Relaxed crystal structures

Ba3Fe2WO9 (P63mc), relaxed in r2SCAN:
{"group": "P6_3mc", "cell": {"a": 5.771, "c": 14.134}, "sites": [["Ba", "2a", 0, 0, 0], ["Ba", "2b", "1/3", "2/3", 0.1487], ["Ba", "2b", "1/3", "2/3", 0.8388], ["Fe", "2a", 0, 0, 0.2389], ["Fe", "2b", "1/3", "2/3", 0.6062], ["W", "2b", "1/3", "2/3", 0.4068], ["O", "6c", 0.1653, 0.8347, 0.6691], ["O", "6c", 0.1725, 0.8275, 0.3348], ["O", "6c", 0.4845, 0.5155, 0.4941]]}

BaV3O8 (P21/m), relaxed in r2SCAN:
{"group": "P2_1/m", "cell": {"a": 7.424, "b": 5.53, "c": 8.229, "beta": 107.17}, "sites": [["Ba", "2e", 0.2155, 0.25, 0.4009], ["V", "2e", 0.0712, 0.25, 0.8641], ["V", "2e", 0.5835, 0.25, 0.8176], ["V", "2e", 0.7069, 0.25, 0.2818], ["O", "2e", 0.1684, 0.25, 0.069], ["O", "2e", 0.5671, 0.25, 0.0113], ["O", "2e", 0.8183, 0.25, 0.8117], ["O", "2e", 0.8279, 0.25, 0.4839], ["O", "4f", 0.1337, 0.5029, 0.7741], ["O", "4f", 0.4749, 0.0022, 0.6998]]}

Ba2MnB6O12 (R-3), relaxed in r2SCAN:
{"group": "R-3", "cell": {"a": 7.112, "c": 16.893}, "sites": [["Ba", "6c", 0, 0, 0.2106], ["Mn", "3a", 0, 0, 0], ["B", "18f", 0.0527, 0.222, 0.5876], ["O", "18f", 0.0024, 0.7606, 0.0825], ["O", "18f", 0.0501, 0.2135, 0.4111]]}

Ba3Fe10SnO20 (C2/m), relaxed in r2SCAN:
{"group": "C2/m", "cell": {"a": 16.124, "b": 11.828, "c": 5.226, "beta": 107.63}, "sites": [["Ba", "2a", 0, 0, 0], ["Ba", "4i", 0.2812, 0, 0.2634], ["Fe", "4h", 0, 0.3622, 0.5], ["Fe", "8j", 0.1383, 0.2827, 0.1652], ["Fe", "8j", 0.1453, 0.1375, 0.6579], ["Sn", "2b", 0, 0.5, 0], ["O", "4i", 0.1004, 0, 0.5177], ["O", "4i", 0.435, 0, 0.6055], ["O", "8j", 0.074, 0.3772, 0.8845], ["O", "8j", 0.0838, 0.2543, 0.4273], ["O", "8j", 0.1415, 0.1425, 0.0086], ["O", "8j", 0.2392, 0.36, 0.32]]}

Ba3Fe2WO9 (P63/mmc), relaxed in r2SCAN:
{"group": "P6_3/mmc", "cell": {"a": 5.746, "c": 14.15}, "sites": [["Ba", "2b", 0, 0, 0.25], ["Ba", "4f", "1/3", "2/3", 0.1014], ["W", "2a", 0, 0, 0], ["Fe", "4f", "1/3", "2/3", 0.8395], ["O", "6h", 0.5127, 0.0254, 0.25], ["O", "12k", 0.8409, 0.6818, 0.0777]]}
